Relaxed structures: P-3m1 PtTe2(0001) on P42/mnm MgF2(101)

7 cells of PtTe2(0001) on 4 of MgF2(101), with [41-50] along [1-2-1]; the film is strained by +2.8% and −1.0% in the plane and −1.1% along its normal. The learned potential PET-MAD placed the film on the substrate, for up to three pairs of terminations. DFT then relaxed up to 6 Å on each side of the interface, with the rest of the substrate held and the rest of the film rigid, and the same atoms of each slab alone.

The strained slab of P-3m1 PtTe2(0001) alone (21 Pt and 42 Te atoms), relaxed in r2SCAN+rVV10:
63
Lattice="9.1727 5.495 0 -9.1727 5.495 0 0 0 26.88" pbc="T T F"
Te -0.316 1.082 6.795
Te -2.936 4.222 6.795
Te 0.995 5.007 6.795
Te 4.926 5.792 6.794
Te -5.557 7.362 6.795
Te -1.626 8.147 6.794
Te 2.305 8.932 6.795
Pt -2.512 1.891 8.163
Pt 1.419 2.676 8.163
Pt 5.35 3.461 8.163
Pt -5.133 5.031 8.163
Pt -1.202 5.816 8.162
Pt 2.729 6.601 8.163
Pt 0.108 9.741 8.163
Te -0.772 3.478 9.488
Te 3.159 4.263 9.488
Te 7.091 5.048 9.488
Te -7.324 5.832 9.488
Te -3.393 6.618 9.488
Te 0.538 7.403 9.488
Te 4.47 8.188 9.489
Te -0.373 1.201 12.097
Te -2.993 4.341 12.097
Te 0.938 5.126 12.097
Te 4.869 5.911 12.097
Te -5.614 7.481 12.097
Te -1.683 8.267 12.097
Te 2.248 9.052 12.097
Pt -2.566 1.999 13.444
Pt 1.365 2.784 13.444
Pt 5.296 3.569 13.444
Pt -5.187 5.139 13.444
Pt -1.256 5.924 13.444
Pt 2.675 6.709 13.444
Pt 0.055 9.849 13.444
Te -0.827 3.583 14.791
Te 3.104 4.368 14.791
Te 7.035 5.153 14.791
Te -7.379 5.938 14.791
Te -3.448 6.723 14.791
Te 0.483 7.508 14.791
Te 4.415 8.293 14.791
Te -0.432 1.308 17.412
Te -3.052 4.447 17.412
Te 0.879 5.232 17.412
Te 4.81 6.018 17.412
Te -5.673 7.588 17.412
Te -1.742 8.373 17.412
Te 2.189 9.158 17.412
Pt -2.627 2.111 18.755
Pt 1.304 2.896 18.755
Pt 5.235 3.681 18.755
Pt -5.248 5.251 18.755
Pt -1.317 6.036 18.755
Pt 2.615 6.821 18.755
Pt -0.006 9.961 18.755
Te -4.825 2.919 20.119
Te -0.894 3.704 20.119
Te 3.037 4.489 20.119
Te 6.968 5.274 20.119
Te -7.446 6.059 20.119
Te -3.515 6.844 20.119
Te 0.416 7.629 20.119
